Relaxed point defects in Ti4SnO10 (P-1)

Each is one defect in a periodic cell, named by the atoms that it adds and removes. Nearby atoms may have rearranged, and its site needn't be the most stable one. Unless it was free, the lattice is the bulk crystal's, which may come from another functional.

O in place of one Ti atom (O81Sn8Ti31, charge -2), loosely relaxed in r2SCAN:
120
Lattice="-9.2789 -5.5246 0.0195 -9.2848 5.525 -0.012 0.0073 2.6227 -12.6154" pbc="T T T"
Ti -7 -0.224 -12.576
Ti -4.65 2.66 -12.605
Ti -11.652 5.283 -12.571
Ti -6.979 5.426 -12.58
O -13.013 1.105 -11.915
O -8.373 1.055 -11.919
O -3.653 1.077 -11.922
O -7.817 -1.643 -11.774
O -7.828 3.75 -11.825
O -12.517 3.842 -11.849
O -3.252 3.841 -11.831
O -8.123 6.391 -11.705
O -14.851 2.604 -10.884
O -10.188 2.636 -10.883
O -5.545 2.583 -10.9
O -10.741 5.327 -10.862
O -10.779 -0.154 -10.815
O -6.079 -0.189 -10.828
O -5.983 5.224 -10.839
O -0.983 2.628 -10.741
Ti -11.525 -1.828 -10.138
Ti -6.999 -1.78 -10.148
Sn -13.879 0.987 -10.062
Sn -9.268 0.981 -10.069
Sn -4.597 0.97 -10.086
Ti -6.955 3.753 -10.127
Sn -9.27 6.56 -10.118
Ti -11.524 3.758 -9.99
O -12.429 2.192 -9.286
O -7.795 2.164 -9.299
O -12.971 4.865 -9.267
O -8.335 4.876 -9.272
O -8.356 -0.656 -9.242
O -12.979 -0.636 -9.205
O -17.086 2.202 -9.241
O -3.205 2.19 -9.249
O -10.674 -1.834 -8.258
O -5.998 -1.843 -8.293
O -10.653 3.681 -8.332
O -6.018 3.66 -8.326
O -10.189 6.437 -8.268
O -14.837 0.929 -8.231
O -10.187 0.919 -8.231
O -5.549 0.901 -8.249
Ti -13.924 -0.723 -7.583
Ti -6.904 2.068 -7.564
Ti -2.238 2.095 -7.592
Ti -16.144 2.163 -7.574
Ti -9.184 4.853 -7.551
Ti -9.283 -0.724 -7.524
Ti -4.608 -0.686 -7.523
Ti -11.555 2.045 -7.509
O -12.502 0.565 -6.781
O -7.857 0.553 -6.793
O -3.222 0.558 -6.816
O -13.005 3.314 -6.785
O -8.362 3.314 -6.814
O -3.727 3.329 -6.779
O -7.863 6.082 -6.799
O -8.354 -2.195 -6.749
O -10.692 -3.442 -5.796
O -14.84 -0.677 -5.801
O -10.19 -0.683 -5.797
O -5.55 -0.691 -5.821
O -15.345 2.079 -5.777
O -10.696 2.077 -5.811
O -6.058 2.076 -5.813
O -10.183 4.841 -5.849
Ti -2.344 0.596 -5.097
Ti -13.969 3.312 -5.107
Ti -9.324 3.334 -5.109
Ti -4.648 3.343 -5.134
Ti -9.252 -2.16 -5.028
Ti -16.323 0.529 -5.047
Ti -11.684 0.503 -5.018
Ti -7.03 0.541 -5.047
O -8.362 1.711 -4.363
O -3.731 1.726 -4.387
O -8.394 -3.825 -4.315
O -12.552 -1.031 -4.273
O -7.887 -1.046 -4.277
O -13.018 1.717 -4.343
O -12.542 4.482 -4.341
O -7.87 4.453 -4.33
O -10.217 3.275 -3.409
O -5.576 3.258 -3.367
O -10.22 -2.207 -3.337
O -5.553 -2.219 -3.334
O -6.113 0.448 -3.313
O -15.456 0.455 -3.253
O -10.767 0.472 -3.308
O -1.527 0.482 -3.347
Ti -11.681 4.398 -2.655
Sn -4.627 1.625 -2.552
Ti -6.91 4.31 -2.587
Sn -9.347 -3.859 -2.48
Ti -11.6 -1.115 -2.461
Sn -13.959 1.666 -2.517
Sn -9.299 1.66 -2.539
Ti -6.92 -1.115 -2.443
O -8.604 5.343 -1.945
O -7.788 -2.73 -1.766
O -12.504 -2.64 -1.767
O -12.433 2.846 -1.758
O -7.795 2.8 -1.768
O -13.018 0.042 -1.72
O -8.367 0.007 -1.726
O -3.714 -0.014 -1.744
O -10.608 4.378 -0.994
O -15.34 -1.168 -0.818
O -6.035 -1.174 -0.792
O -10.719 -1.095 -0.786
O -10.275 -3.737 -0.748
O -14.849 1.588 -0.686
O -10.171 1.603 -0.69
O -5.527 1.554 -0.718
O -9.304 4.933 -0.733
Ti -11.554 -2.815 0.007
Ti -13.949 -0.05 -0.009
Ti -9.273 0 0.001

O in place of one Ti atom (O81Sn8Ti31, charge -4), loosely relaxed in r2SCAN:
120
Lattice="-9.2789 -5.5246 0.0195 -9.2848 5.525 -0.012 0.0073 2.6227 -12.6154" pbc="T T T"
Ti -13.882 2.712 -12.558
Ti -4.582 2.678 -12.597
Ti -9.156 2.679 -12.548
O -7.848 -1.731 -11.897
O -8.342 1.045 -11.894
O -12.973 1.056 -11.917
O -3.682 1.072 -11.937
O -3.252 3.828 -11.89
O -8.346 6.57 -11.938
O -12.521 3.837 -11.844
O -7.871 3.81 -11.833
O -0.919 2.606 -10.959
O -10.742 -0.207 -10.872
O -6.046 -0.219 -10.922
O -14.839 2.597 -10.927
O -10.196 2.604 -10.891
O -5.556 2.615 -10.919
O -10.747 5.334 -10.87
O -6.089 5.321 -10.887
Sn -13.905 0.987 -10.086
Sn -4.623 0.962 -10.111
Ti -11.573 3.742 -10.06
Sn -9.271 6.516 -10.108
Ti -11.57 -1.769 -10.025
Ti -7.011 -1.718 -10.038
Sn -9.272 0.95 -10.013
Ti -6.915 3.757 -10.03
O -8.267 -0.658 -9.445
O -12.963 -0.642 -9.268
O -17.086 2.164 -9.301
O -12.482 2.22 -9.318
O -7.787 2.191 -9.312
O -3.195 2.153 -9.334
O -12.997 4.864 -9.287
O -8.347 4.872 -9.299
O -10.678 -1.98 -8.457
O -10.683 3.726 -8.363
O -6.006 3.7 -8.374
O -6.027 -1.857 -8.331
O -14.842 0.903 -8.267
O -5.542 0.911 -8.283
O -10.267 1.037 -8.298
O -10.191 6.421 -8.276
Ti -11.501 2.046 -7.588
Ti -2.222 2.165 -7.615
Ti -4.592 -0.665 -7.513
Ti -13.934 -0.587 -7.497
Ti -6.922 2.035 -7.545
Ti -16.255 2.211 -7.54
Ti -9.236 4.841 -7.535
O -3.241 0.519 -6.81
O -12.583 0.616 -6.789
O -7.739 0.6 -6.818
O -13.02 3.337 -6.802
O -8.371 3.302 -6.806
O -3.7 3.326 -6.813
O -7.847 6.021 -6.834
O -8.279 -2.356 -6.664
O -10.655 -0.96 -6.221
O -14.833 -0.709 -5.827
O -5.551 -0.715 -5.824
O -15.295 2.03 -5.808
O -1.414 1.999 -5.84
O -10.719 2.121 -5.806
O -6.009 2.089 -5.81
O -10.184 4.82 -5.849
O -9.751 -0.245 -5.34
Ti -9.355 -2.156 -5.224
Ti -4.665 3.259 -5.162
Ti -7.066 0.431 -5.136
Ti -16.347 0.543 -5.068
Ti -2.372 0.497 -5.105
Ti -13.917 3.239 -5.132
Ti -9.358 3.228 -5.128
Ti -11.638 0.39 -5.048
O -8.387 -3.814 -4.39
O -12.986 1.694 -4.382
O -8.359 1.697 -4.359
O -3.702 1.706 -4.384
O -12.528 -1.047 -4.253
O -12.515 4.452 -4.305
O -7.879 4.469 -4.304
O -7.788 -1.116 -4.247
O -10.213 -2.226 -3.368
O -10.189 3.279 -3.356
O -5.56 3.283 -3.369
O -5.518 -2.261 -3.332
O -15.398 0.444 -3.332
O -6.097 0.444 -3.328
O -1.474 0.44 -3.334
O -10.848 0.505 -3.191
Sn -9.291 -3.858 -2.566
Ti -6.906 -1.128 -2.564
Sn -13.899 1.599 -2.561
Sn -4.649 1.641 -2.564
Ti -11.602 4.401 -2.567
Ti -6.975 4.385 -2.613
Ti -11.557 -1.124 -2.462
Sn -9.287 1.628 -2.528
O -12.452 -2.726 -1.754
O -7.801 -2.706 -1.772
O -17.645 0.004 -1.765
O -12.437 2.803 -1.78
O -7.811 2.818 -1.781
O -13.024 -0.036 -1.704
O -8.347 -0.007 -1.716
O -3.717 -0.009 -1.747
O -15.332 -1.218 -0.787
O -10.677 -1.229 -0.785
O -6.024 -1.22 -0.778
O -10.676 4.302 -0.829
O -10.202 -3.972 -0.721
O -5.578 1.55 -0.729
O -14.843 1.554 -0.74
O -10.188 1.561 -0.679
Ti -9.204 -5.455 0.013
Ti -11.597 -2.739 0.013
Ti -6.931 -2.704 -0.025
Ti -11.55 2.812 -0.036
Ti -6.909 2.85 -0.038

O in place of one Ti atom (O81Sn8Ti31, charge -6), loosely relaxed in r2SCAN:
120
Lattice="-9.2789 -5.5246 0.0195 -9.2848 5.525 -0.012 0.0073 2.6227 -12.6154" pbc="T T T"
O -7.861 -1.712 -11.916
O -12.974 1.068 -11.928
O -8.346 1.07 -11.887
O -3.694 1.091 -11.921
O -3.27 3.843 -11.927
O -8.353 6.583 -11.935
O -7.863 3.835 -11.842
O -12.521 3.86 -11.835
O -0.917 2.61 -10.964
O -10.749 -0.194 -10.892
O -6.051 -0.202 -10.918
O -14.833 2.6 -10.923
O -10.193 2.618 -10.878
O -5.565 2.62 -10.926
O -6.092 5.326 -10.887
O -10.76 5.36 -10.845
Ti -11.584 -1.766 -10.087
Sn -13.886 0.979 -10.111
Sn -4.638 0.979 -10.094
Ti -6.967 3.743 -10.074
Ti -11.601 3.755 -10.072
Sn -9.274 6.53 -10.099
Ti -6.994 -1.73 -10.042
Sn -9.27 0.942 -10.012
O -8.262 -0.668 -9.466
O -12.957 -0.655 -9.308
O -17.046 2.14 -9.345
O -3.201 2.149 -9.33
O -12.482 2.224 -9.321
O -7.787 2.192 -9.316
O -13 4.88 -9.281
O -8.36 4.866 -9.319
O -10.733 -1.95 -8.508
O -15.27 3.678 -8.38
O -10.699 3.738 -8.362
O -5.986 3.7 -8.389
O -14.746 0.851 -8.288
O -5.548 0.919 -8.267
O -10.26 1.06 -8.31
O -10.156 6.453 -8.253
Ti -16.113 2.098 -7.624
Ti -11.48 2.064 -7.589
Ti -2.208 2.213 -7.604
Ti -13.886 -0.672 -7.525
Ti -4.602 -0.666 -7.513
Ti -6.898 2.082 -7.518
Ti -9.235 4.861 -7.532
O -7.755 5.835 -6.869
O -9.354 -1.168 -6.78
O -3.239 0.534 -6.811
O -12.516 0.572 -6.802
O -7.744 0.669 -6.795
O -8.405 3.27 -6.805
O -3.658 3.329 -6.774
O -13.018 3.353 -6.789
O -7.952 -2.784 -6.531
O -14.816 -0.731 -5.866
O -5.581 -0.71 -5.831
O -15.097 1.902 -5.786
O -10.722 2.143 -5.795
O -6.014 2.111 -5.791
O -1.425 2.052 -5.839
O -10.176 4.849 -5.841
Ti -9.305 -2.063 -5.359
O -10.543 -0.618 -5.084
Ti -7.052 0.495 -5.142
Ti -2.375 0.545 -5.119
Ti -16.353 0.579 -5.087
Ti -13.961 3.241 -5.133
Ti -9.29 3.283 -5.111
Ti -4.643 3.35 -5.088
Ti -11.704 0.61 -5.04
O -8.403 1.698 -4.351
O -3.7 1.728 -4.372
O -8.348 -3.86 -4.334
O -7.874 -1.022 -4.267
O -3.24 -1.024 -4.279
O -13.003 1.833 -4.25
O -7.873 4.45 -4.311
O -12.772 -0.976 -4.121
O -10.239 -2.245 -3.276
O -5.603 -2.241 -3.322
O -15.381 0.425 -3.316
O -6.104 0.451 -3.314
O -1.484 0.451 -3.325
O -5.628 3.232 -3.349
O -10.198 3.311 -3.346
O -10.934 0.63 -3.045
Sn -9.298 -3.86 -2.562
Ti -11.559 -1.097 -2.637
Ti -6.965 -1.109 -2.587
Sn -4.645 1.638 -2.559
Ti -11.614 4.407 -2.598
Ti -6.941 4.403 -2.576
Sn -13.945 1.642 -2.504
Sn -9.304 1.658 -2.508
O -7.824 -2.69 -1.755
O -17.653 0.004 -1.762
O -7.836 2.828 -1.76
O -12.478 -2.695 -1.749
O -13.043 -0.003 -1.659
O -8.376 0.011 -1.708
O -3.722 0 -1.742
O -12.47 2.845 -1.735
O -15.342 -1.207 -0.787
O -10.679 -1.188 -0.754
O -6.039 -1.196 -0.786
O -10.672 4.32 -0.813
O -10.212 -3.968 -0.718
O -14.875 1.573 -0.708
O -5.591 1.558 -0.734
O -10.176 1.6 -0.629
Ti -11.623 -2.777 -0.036
Ti -6.979 -2.743 -0.006
Ti -9.338 -0.051 0.002
Ti -18.528 0.011 -0.031
Ti -13.931 0.009 0.005
Ti -4.652 -0.003 -0.017
Ti -6.976 2.739 -0.011
Ti -11.583 2.79 -0.016

O in place of one Ti atom (O81Sn8Ti31, charge -1, atomic moments summing to 0.9 μB), loosely relaxed in r2SCAN:
120
Lattice="-9.2789 -5.5246 0.0195 -9.2848 5.525 -0.012 0.0073 2.6227 -12.6154" pbc="T T T"
Ti -6.999 -0.216 -12.579
Ti -4.648 2.648 -12.604
Ti -6.99 5.399 -12.592
Ti -11.702 5.214 -12.529
O -13.018 1.096 -11.916
O -8.373 1.059 -11.92
O -3.652 1.064 -11.917
O -7.81 -1.645 -11.784
O -12.538 3.808 -11.815
O -7.829 3.752 -11.824
O -3.249 3.843 -11.839
O -8.199 6.393 -11.791
O -14.858 2.6 -10.885
O -10.19 2.639 -10.879
O -5.537 2.592 -10.9
O -10.755 5.314 -10.851
O -10.778 -0.152 -10.82
O -6.085 -0.184 -10.831
O -0.984 2.621 -10.767
O -6.028 5.25 -10.846
Ti -11.522 -1.831 -10.151
Ti -6.998 -1.775 -10.152
Sn -13.883 0.98 -10.063
Sn -9.273 0.984 -10.069
Sn -4.603 0.971 -10.077
Ti -6.956 3.747 -10.117
Sn -9.274 6.553 -10.134
Ti -11.523 3.746 -9.957
O -17.087 2.19 -9.264
O -12.439 2.183 -9.278
O -7.799 2.164 -9.295
O -3.198 2.185 -9.259
O -12.975 4.864 -9.258
O -8.343 4.879 -9.285
O -8.358 -0.655 -9.246
O -12.991 -0.643 -9.211
O -10.67 -1.833 -8.272
O -6.005 -1.849 -8.293
O -10.653 3.677 -8.312
O -6.028 3.664 -8.327
O -10.185 6.439 -8.276
O -14.845 0.928 -8.232
O -10.19 0.919 -8.227
O -5.549 0.904 -8.243
Ti -13.935 -0.714 -7.589
Ti -6.904 2.064 -7.567
Ti -2.234 2.107 -7.616
Ti -16.162 2.167 -7.589
Ti -9.282 -0.711 -7.531
Ti -4.602 -0.685 -7.516
Ti -11.564 2.043 -7.514
Ti -9.18 4.87 -7.544
O -8.353 -2.196 -6.759
O -12.508 0.564 -6.779
O -7.858 0.555 -6.791
O -3.212 0.557 -6.812
O -13.015 3.309 -6.777
O -8.359 3.319 -6.797
O -3.725 3.328 -6.79
O -7.868 6.076 -6.794
O -10.68 -3.44 -5.807
O -14.846 -0.69 -5.797
O -10.19 -0.683 -5.801
O -5.555 -0.697 -5.82
O -15.357 2.072 -5.778
O -10.7 2.08 -5.804
O -6.051 2.071 -5.811
O -10.177 4.838 -5.843
Ti -4.638 3.318 -5.157
Ti -2.314 0.615 -5.12
Ti -14.014 3.275 -5.121
Ti -9.333 3.301 -5.125
Ti -9.241 -2.147 -5.039
Ti -16.326 0.512 -5.034
Ti -11.698 0.487 -5.018
Ti -7.022 0.539 -5.047
O -8.36 1.711 -4.363
O -3.712 1.723 -4.388
O -12.548 4.482 -4.352
O -8.391 -3.825 -4.312
O -12.558 -1.034 -4.272
O -7.88 -1.046 -4.275
O -13.018 1.72 -4.342
O -7.884 4.458 -4.287
O -10.23 -2.186 -3.355
O -5.558 3.246 -3.362
O -10.214 3.287 -3.383
O -5.545 -2.218 -3.326
O -6.097 0.446 -3.314
O -10.774 0.479 -3.31
O -1.499 0.469 -3.344
O -15.448 0.454 -3.246
Ti -11.706 4.394 -2.753
Sn -4.597 1.607 -2.555
Ti -6.874 4.284 -2.617
Sn -9.36 -3.812 -2.501
Ti -11.612 -1.097 -2.465
Sn -13.94 1.676 -2.512
Sn -9.304 1.651 -2.545
Ti -6.918 -1.105 -2.447
O -7.79 -2.724 -1.767
O -12.492 -2.64 -1.77
O -7.811 2.813 -1.778
O -8.59 5.4 -1.824
O -13.016 0.047 -1.711
O -8.365 0.013 -1.721
O -3.652 -0.017 -1.725
O -12.383 2.865 -1.745
O -10.447 4.417 -0.939
O -10.27 -3.75 -0.751
O -15.343 -1.185 -0.814
O -6.023 -1.173 -0.797
O -10.715 -1.096 -0.789
O -5.521 1.54 -0.731
O -14.835 1.594 -0.683
O -10.178 1.623 -0.683
O -9.343 5.066 -0.659
Ti -11.559 -2.811 0.009
Ti -13.986 -0.076 -0.014
Ti -9.282 -0.003 0.004

O in place of one Ti atom (O81Sn8Ti31, charge -3, atomic moments summing to 0.9 μB), loosely relaxed in r2SCAN:
120
Lattice="-9.2789 -5.5246 0.0195 -9.2848 5.525 -0.012 0.0073 2.6227 -12.6154" pbc="T T T"
Ti -13.872 2.7 -12.562
Ti -9.177 2.675 -12.553
Ti -4.558 2.691 -12.593
O -7.858 -1.723 -11.884
O -8.351 1.048 -11.888
O -12.969 1.054 -11.918
O -3.687 1.07 -11.931
O -3.243 3.831 -11.875
O -8.344 6.573 -11.943
O -12.516 3.833 -11.84
O -7.877 3.81 -11.832
O -10.74 -0.208 -10.866
O -6.06 -0.21 -10.909
O -14.834 2.597 -10.933
O -10.195 2.591 -10.887
O -5.559 2.621 -10.92
O -0.911 2.608 -10.942
O -10.737 5.327 -10.876
O -6.094 5.319 -10.882
Sn -13.907 0.989 -10.084
Sn -4.632 0.978 -10.104
Ti -11.564 3.733 -10.082
Sn -9.261 6.508 -10.108
Ti -11.546 -1.779 -10.011
Ti -7.016 -1.718 -10.041
Sn -9.27 0.932 -10.003
Ti -6.924 3.749 -10.05
O -8.269 -0.671 -9.416
O -12.961 -0.641 -9.27
O -17.068 2.145 -9.305
O -3.185 2.149 -9.329
O -12.479 2.22 -9.318
O -7.793 2.18 -9.311
O -12.991 4.873 -9.297
O -8.344 4.861 -9.297
O -10.692 -1.952 -8.411
O -10.684 3.722 -8.368
O -6.003 3.693 -8.372
O -14.827 0.894 -8.258
O -5.549 0.902 -8.276
O -10.261 1.023 -8.279
O -15.291 3.654 -8.348
O -10.182 6.419 -8.284
Ti -4.543 -0.688 -7.553
Ti -6.931 2.008 -7.555
Ti -11.49 2.058 -7.599
Ti -2.211 2.129 -7.615
Ti -16.192 2.169 -7.583
Ti -13.927 -0.669 -7.542
Ti -9.227 4.833 -7.536
O -3.234 0.523 -6.817
O -12.559 0.601 -6.784
O -7.759 0.603 -6.78
O -13.034 3.339 -6.779
O -8.38 3.291 -6.807
O -3.705 3.316 -6.808
O -7.838 6.011 -6.832
O -8.264 -2.363 -6.708
O -10.692 -1.109 -6.091
O -10.185 4.813 -5.852
O -14.826 -0.705 -5.838
O -5.555 -0.688 -5.833
O -15.294 2.036 -5.804
O -1.382 1.96 -5.843
O -10.747 2.137 -5.791
O -6.019 2.091 -5.808
O -9.816 -0.279 -5.506
Ti -9.212 -2.245 -5.231
Ti -16.299 0.502 -5.086
Ti -7.036 0.484 -5.1
Ti -2.364 0.511 -5.096
Ti -9.355 3.249 -5.126
Ti -14 3.334 -5.12
Ti -4.664 3.272 -5.143
Ti -11.8 0.561 -5.029
O -8.356 -3.821 -4.383
O -8.376 1.689 -4.369
O -3.698 1.717 -4.383
O -7.804 -1.099 -4.259
O -12.553 -1.009 -4.273
O -13.026 1.731 -4.343
O -12.53 4.46 -4.293
O -7.878 4.463 -4.307
O -10.212 -2.224 -3.379
O -10.195 3.282 -3.354
O -5.56 3.285 -3.369
O -5.544 -2.249 -3.326
O -15.39 0.443 -3.329
O -1.467 0.441 -3.337
O -10.798 0.483 -3.286
O -6.092 0.453 -3.31
Sn -9.297 -3.852 -2.563
Sn -4.641 1.646 -2.56
Ti -11.608 4.402 -2.572
Ti -6.976 4.397 -2.598
Ti -11.551 -1.131 -2.505
Ti -6.936 -1.107 -2.542
Sn -13.939 1.629 -2.521
Sn -9.291 1.631 -2.535
O -12.447 -2.71 -1.763
O -7.807 -2.697 -1.769
O -17.645 0.012 -1.762
O -12.446 2.814 -1.778
O -7.811 2.819 -1.784
O -13.002 -0.006 -1.716
O -8.352 0 -1.717
O -3.71 0.002 -1.738
O -15.327 -1.219 -0.795
O -10.677 -1.22 -0.797
O -6.032 -1.215 -0.781
O -10.678 4.303 -0.823
O -10.205 -3.97 -0.718
O -14.86 1.554 -0.711
O -10.201 1.552 -0.695
O -5.571 1.558 -0.723
Ti -9.202 -5.455 0.016
Ti -11.581 -2.727 0.004
Ti -6.936 -2.692 -0.014
Ti -11.555 2.822 -0.036
Ti -6.91 2.84 -0.041

O in place of one Ti atom (O81Sn8Ti31, charge -5, atomic moments summing to 0.9 μB), loosely relaxed in r2SCAN:
120
Lattice="-9.2789 -5.5246 0.0195 -9.2848 5.525 -0.012 0.0073 2.6227 -12.6154" pbc="T T T"
Ti -13.917 2.643 -12.595
O -7.861 -1.712 -11.912
O -12.974 1.065 -11.923
O -8.345 1.067 -11.885
O -3.695 1.084 -11.925
O -3.267 3.837 -11.913
O -8.353 6.584 -11.938
O -7.869 3.837 -11.833
O -12.521 3.856 -11.834
O -0.915 2.614 -10.955
O -10.747 -0.197 -10.884
O -6.055 -0.204 -10.917
O -14.834 2.601 -10.927
O -10.193 2.616 -10.878
O -5.566 2.621 -10.923
O -6.094 5.327 -10.883
O -10.754 5.354 -10.854
Ti -11.582 -1.766 -10.07
Sn -13.896 0.984 -10.101
Sn -4.64 0.977 -10.097
Ti -6.969 3.745 -10.078
Ti -11.598 3.755 -10.08
Sn -9.272 6.525 -10.101
Ti -7.002 -1.723 -10.048
Sn -9.266 0.944 -10.011
O -8.267 -0.669 -9.452
O -12.961 -0.65 -9.297
O -17.043 2.137 -9.345
O -3.202 2.15 -9.332
O -12.483 2.226 -9.32
O -7.783 2.194 -9.311
O -12.998 4.88 -9.281
O -8.357 4.869 -9.304
O -10.742 -1.949 -8.477
O -15.27 3.67 -8.382
O -10.698 3.742 -8.357
O -5.988 3.708 -8.378
O -14.771 0.868 -8.276
O -5.547 0.919 -8.266
O -10.26 1.061 -8.306
O -10.162 6.452 -8.258
Ti -16.146 2.127 -7.613
Ti -11.482 2.073 -7.596
Ti -2.225 2.196 -7.607
Ti -13.908 -0.662 -7.528
Ti -4.597 -0.67 -7.516
Ti -6.893 2.085 -7.524
Ti -9.241 4.862 -7.529
O -9.329 -1.122 -6.767
O -3.24 0.528 -6.806
O -12.528 0.585 -6.798
O -7.737 0.681 -6.785
O -13.028 3.346 -6.784
O -8.394 3.291 -6.801
O -3.674 3.332 -6.778
O -7.783 5.892 -6.835
O -8.048 -2.67 -6.609
O -14.813 -0.719 -5.843
O -5.578 -0.711 -5.827
O -15.179 1.941 -5.78
O -10.725 2.139 -5.793
O -6.004 2.115 -5.788
O -1.425 2.056 -5.839
O -10.182 4.843 -5.838
Ti -9.298 -2.106 -5.269
O -10.495 -0.631 -5.271
Ti -16.34 0.545 -5.067
Ti -7.042 0.504 -5.134
Ti -2.377 0.541 -5.112
Ti -11.679 0.592 -5.069
Ti -13.969 3.245 -5.129
Ti -9.287 3.291 -5.102
Ti -4.637 3.339 -5.092
O -8.352 -3.83 -4.358
O -8.395 1.7 -4.354
O -3.702 1.719 -4.368
O -7.875 -1.027 -4.264
O -3.242 -1.034 -4.279
O -13.013 1.794 -4.281
O -7.882 4.45 -4.303
O -12.698 -1.007 -4.138
O -10.232 -2.233 -3.321
O -5.589 -2.242 -3.321
O -15.386 0.424 -3.307
O -1.477 0.447 -3.328
O -6.105 0.451 -3.31
O -5.608 3.248 -3.347
O -10.202 3.295 -3.345
O -10.877 0.555 -3.12
Sn -9.299 -3.854 -2.566
Ti -11.587 -1.108 -2.593
Ti -6.955 -1.109 -2.575
Sn -4.648 1.638 -2.553
Ti -11.613 4.405 -2.596
Sn -13.938 1.636 -2.512
Sn -9.299 1.644 -2.514
Ti -6.934 4.398 -2.542
O -7.823 -2.691 -1.758
O -17.654 0.01 -1.762
O -7.833 2.822 -1.76
O -12.471 -2.706 -1.746
O -13.028 -0.002 -1.667
O -8.365 0.007 -1.702
O -3.72 -0.002 -1.739
O -12.461 2.833 -1.748
O -15.338 -1.207 -0.787
O -10.674 -1.199 -0.756
O -6.038 -1.201 -0.786
O -10.674 4.318 -0.813
O -10.212 -3.967 -0.722
O -14.868 1.569 -0.713
O -10.188 1.583 -0.651
O -5.589 1.557 -0.727
Ti -11.625 -2.787 -0.015
Ti -6.975 -2.747 -0.01
Ti -9.335 -0.06 0.002
Ti -18.531 0.016 -0.028
Ti -4.645 -0.003 -0.014
Ti -6.98 2.733 -0.004
Ti -11.577 2.793 -0.024

O in place of one Sn atom (O81Sn7Ti32, charge -2), loosely relaxed in r2SCAN:
120
Lattice="-9.2789 -5.5246 0.0195 -9.2848 5.525 -0.012 0.0073 2.6227 -12.6154" pbc="T T T"
Ti -6.989 -0.2 -12.589
Ti -9.146 2.484 -12.602
Ti -11.588 5.251 -12.611
Ti -6.922 5.396 -12.594
O -8.197 1.108 -12.07
O -12.997 1.076 -11.916
O -3.66 1.087 -11.885
O -8.35 6.6 -11.926
O -7.863 -1.686 -11.822
O -7.918 3.84 -11.82
O -12.534 3.854 -11.814
O -3.136 3.89 -11.786
O -10.411 2.411 -11.013
O -6.066 -0.202 -10.861
O -10.741 0.025 -10.897
O -14.835 2.625 -10.892
O -5.552 2.636 -10.917
O -0.896 2.653 -10.881
O -6.11 5.336 -10.863
O -10.699 5.26 -10.846
O -10.111 1.201 -10.302
Ti -7.012 -1.698 -10.06
Sn -13.92 0.991 -10.07
Sn -4.629 1.013 -10.077
Ti -7.012 3.676 -10.107
Sn -9.259 6.513 -10.092
Ti -11.627 -1.775 -10.046
Ti -11.662 3.794 -9.986
O -17.055 2.152 -9.289
O -12.477 2.194 -9.26
O -7.768 2.213 -9.288
O -3.161 2.228 -9.305
O -12.988 4.908 -9.26
O -8.349 4.871 -9.264
O -8.289 -0.729 -9.205
O -12.957 -0.617 -9.238
O -10.663 3.667 -8.36
O -10.651 -1.849 -8.305
O -5.552 0.923 -8.252
O -15.272 3.668 -8.316
O -6.006 3.687 -8.331
O -10.202 6.441 -8.265
O -14.837 0.912 -8.232
O -10.232 0.888 -7.97
Ti -9.22 -0.582 -7.663
Ti -6.988 2.101 -7.66
Ti -11.509 2.069 -7.561
Ti -16.189 2.172 -7.566
Ti -13.961 -0.682 -7.526
Ti -4.645 -0.643 -7.454
Ti -2.203 2.151 -7.511
Ti -9.204 4.87 -7.519
O -8.335 -2.222 -6.759
O -7.825 0.547 -6.782
O -12.549 0.568 -6.752
O -3.224 0.567 -6.791
O -8.38 3.308 -6.781
O -3.714 3.329 -6.783
O -12.998 3.353 -6.772
O -7.861 6.065 -6.814
O -10.683 -3.449 -5.794
O -14.843 -0.704 -5.812
O -10.203 -0.693 -5.776
O -5.542 -0.686 -5.799
O -15.315 2.066 -5.802
O -6.035 2.08 -5.789
O -10.196 4.841 -5.845
O -10.734 2.123 -5.738
Ti -9.276 -2.157 -5.123
Ti -11.671 0.433 -5.085
Ti -6.987 0.603 -5.065
Ti -13.905 3.248 -5.108
Ti -9.391 3.279 -5.106
Ti -4.676 3.294 -5.119
Ti -16.307 0.545 -5.037
Ti -2.407 0.5 -5.045
O -8.351 -3.816 -4.36
O -8.363 1.723 -4.351
O -3.711 1.715 -4.351
O -12.538 -1.042 -4.263
O -7.87 -1.047 -4.273
O -12.996 1.717 -4.348
O -12.517 4.48 -4.273
O -7.89 4.487 -4.275
O -10.201 -2.241 -3.35
O -5.568 3.29 -3.35
O -5.543 -2.246 -3.347
O -15.388 0.445 -3.314
O -1.456 0.44 -3.321
O -10.753 0.459 -3.306
O -6.096 0.451 -3.314
O -10.189 3.291 -3.321
Ti -6.955 -1.159 -2.599
Ti -7.007 4.382 -2.591
Sn -9.283 -3.868 -2.537
Ti -11.545 -1.089 -2.506
Sn -13.917 1.633 -2.53
Sn -9.283 1.634 -2.51
Sn -4.661 1.661 -2.525
Ti -11.578 4.403 -2.507
O -12.46 -2.682 -1.762
O -7.766 -2.724 -1.795
O -12.455 2.838 -1.75
O -7.799 2.82 -1.763
O -17.631 0.014 -1.713
O -12.978 0.009 -1.7
O -8.33 -0.001 -1.736
O -3.672 0.048 -1.711
O -15.322 -1.208 -0.76
O -10.639 -1.23 -0.828
O -5.95 -1.211 -0.833
O -10.667 4.339 -0.793
O -10.199 -3.958 -0.7
O -14.84 1.556 -0.717
O -10.218 1.55 -0.701
O -5.553 1.566 -0.682
Ti -4.686 -0.117 -0.065
Ti -11.639 -2.754 -0.043
Ti -13.992 -0.03 0.004
Ti -9.345 5.489 -0.042
